Relaxed surfaces of CsHf3B9 (P-3m1)

Miller indices refer to the conventional cell with roughly a = 5.4 Å, c = 13.8 Å. A slab's termination, or an adsorbate's site, needn't be the most stable one. Unless it was free, the lattice is the bulk crystal's, which may come from another functional.

A (0001) slab (18 B, 2 Cs and 6 Hf atoms), relaxed in r2SCAN:
26
Lattice="5.4206 0 0 -2.7103 4.6943 0 0 0 28.6526" pbc="T T F"
Cs 0 3.13 8.225
B -0.902 1.569 10.914
B 0.902 1.569 10.914
B -1.802 3.129 10.914
B 1.802 3.129 10.914
B -0.9 4.691 10.914
B 0.9 4.691 10.914
Hf 0 0 12.543
Hf 2.71 1.565 12.547
Hf 0 3.13 12.561
B 1.806 0 14.326
B 3.614 0 14.326
B -0.903 1.564 14.326
B 0.903 1.564 14.326
B -1.807 3.13 14.326
B 1.807 3.13 14.326
Hf 0 0 16.11
Hf 2.71 1.565 16.092
Hf 0 3.13 16.106
B 1.81 0.004 17.738
B 3.611 0.004 17.738
B 0.908 1.565 17.738
B 4.512 1.565 17.738
B 1.809 3.125 17.738
B 3.612 3.125 17.738
Cs 2.71 1.565 20.428

A (0001) slab with Cs2 beyond the crystal's formula (18 B, 4 Cs and 6 Hf atoms), relaxed in r2SCAN:
28
Lattice="5.4206 0 0 -2.7103 4.6943 0 0 0 40.7304" pbc="T T F"
Cs 2.71 1.565 9.296
Cs 0 3.13 14.213
B -0.901 1.571 16.956
B 0.901 1.571 16.956
B -1.801 3.129 16.956
B 1.801 3.129 16.956
B -0.9 4.689 16.956
B 0.9 4.689 16.956
Hf 0 0 18.578
Hf 2.71 1.565 18.582
Hf 0 3.13 18.6
B 1.806 0 20.365
B 3.614 0 20.365
B -0.903 1.564 20.365
B 0.903 1.564 20.365
B -1.807 3.13 20.365
B 1.807 3.13 20.365
Hf 2.71 1.565 22.131
Hf 0 3.13 22.148
Hf 0 0 22.152
B 1.811 0.005 23.774
B 3.61 0.005 23.774
B 0.91 1.566 23.774
B 4.511 1.566 23.774
B 1.809 3.124 23.774
B 3.611 3.124 23.774
Cs 2.71 1.565 26.518
Cs 0 3.13 31.435

A (0001) slab with Cs2 beyond the crystal's formula (36 B, 6 Cs and 12 Hf atoms), relaxed in r2SCAN:
54
Lattice="5.4206 0 0 0 9.3887 0 0 0 40.7304" pbc="T T F"
Cs 0 6.108 9.333
Cs 0 3.143 14.223
Cs 2.71 7.808 14.218
B 0.901 1.571 16.954
B 4.52 1.571 16.954
B 1.802 3.129 16.955
B 3.619 3.129 16.955
B 0.899 4.69 16.956
B 4.521 4.69 16.956
B 1.809 6.264 16.957
B 3.611 6.264 16.957
B 0.909 7.823 16.956
B 4.512 7.823 16.956
B 1.811 9.384 16.955
B 3.61 9.384 16.955
Hf 0 0 18.579
Hf 2.71 1.565 18.583
Hf 0 3.129 18.6
Hf 2.71 4.694 18.58
Hf 0 6.259 18.584
Hf 2.71 7.824 18.6
B 1.806 0 20.365
B 3.615 0 20.365
B 0.903 1.564 20.365
B 4.517 1.564 20.365
B 1.807 3.13 20.365
B 3.614 3.13 20.365
B 0.904 4.694 20.365
B 4.516 4.694 20.365
B 1.807 6.259 20.366
B 3.614 6.259 20.366
B 0.903 7.825 20.365
B 4.517 7.825 20.365
Hf 2.71 1.565 22.131
Hf 0 3.129 22.146
Hf 0 6.259 22.131
Hf 2.71 7.824 22.147
Hf 0 0 22.151
Hf 2.71 4.695 22.151
B 1.811 0.005 23.775
B 3.61 0.005 23.775
B 0.909 1.566 23.774
B 4.512 1.566 23.774
B 1.809 3.124 23.773
B 3.611 3.124 23.773
B 0.899 4.699 23.774
B 4.521 4.699 23.774
B 1.802 6.26 23.775
B 3.619 6.26 23.775
B 0.901 7.818 23.776
B 4.52 7.818 23.776
Cs 2.71 1.581 26.512
Cs 0 6.246 26.508
Cs 0 3.281 31.397
